Relaxed structures: HgIn4As4Te

In HgIn4As4Te, every As atom was replaced by P, Sb or Bi. Each began in the structure of HgIn4As4Te, and the atoms and the lattice relaxed within its symmetry.

HgIn4Bi4Te (R3m), relaxed in PBEsol (VASP):
{"group": "R3m", "cell": {"a": 4.748, "c": 57.472}, "sites": [["Bi", "3a", 0, 0, 0.0468], ["Bi", "3a", 0, 0, 0.2488], ["Bi", "3a", 0, 0, 0.4475], ["Bi", "3a", 0, 0, 0.8482], ["Hg", "3a", 0, 0, 0.9972], ["In", "3a", 0, 0, 0.1981], ["In", "3a", 0, 0, 0.3968], ["In", "3a", 0, 0, 0.5984], ["In", "3a", 0, 0, 0.7976], ["Te", "3a", 0, 0, 0.6477]]}

HgIn4Sb4Te (R3m), held on the lattice of HgIn4As4Te, relaxed in r2SCAN (VASP):
{"group": "R3m", "cell": {"a": 4.366, "c": 54.154}, "sites": [["Hg", "3a", 0, 0, 0.0005], ["In", "3a", 0, 0, 0.2022], ["In", "3a", 0, 0, 0.4028], ["In", "3a", 0, 0, 0.6021], ["In", "3a", 0, 0, 0.8024], ["Sb", "3a", 0, 0, 0.1526], ["Sb", "3a", 0, 0, 0.5524], ["Sb", "3a", 0, 0, 0.7527], ["Sb", "3a", 0, 0, 0.952], ["Te", "3a", 0, 0, 0.3533]]}

HgIn4Sb4Te (R3m), held on the lattice of HgIn4As4Te, relaxed in PBEsol (VASP):
{"group": "R3m", "cell": {"a": 4.351, "c": 53.864}, "sites": [["Hg", "3a", 0, 0, 0.9992], ["In", "3a", 0, 0, 0.1976], ["In", "3a", 0, 0, 0.3978], ["In", "3a", 0, 0, 0.5973], ["In", "3a", 0, 0, 0.7977], ["Sb", "3a", 0, 0, 0.0478], ["Sb", "3a", 0, 0, 0.2474], ["Sb", "3a", 0, 0, 0.4476], ["Sb", "3a", 0, 0, 0.8475], ["Te", "3a", 0, 0, 0.647]]}
